Relaxed surfaces of SbPt5Mg5 (P3m1)

Miller indices refer to the conventional cell with roughly a = 4.4 Å, c = 10.9 Å. A slab's termination, or an adsorbate's site, needn't be the most stable one. Unless it was free, the lattice is the bulk crystal's, which may come from another functional.

A (0001) slab (5 Mg, 5 Pt and 1 Sb atoms), relaxed in r2SCAN+rVV10 with the first 4 atoms held:
11
Lattice="4.4268 0 0 -2.2134 3.8337 0 0 0 23.4587" pbc="T T F"
Pt 0 0 9.983
Mg 0 2.556 10.882
Pt 2.213 1.278 11.756
Mg 0 0 12.662
Sb 0 0 7.209
Pt 0 2.556 8.224
Mg 2.213 1.278 9.04
Pt 0 2.556 13.552
Mg 2.213 1.278 14.538
Pt 0 0 15.29
Mg 0 2.556 16.247
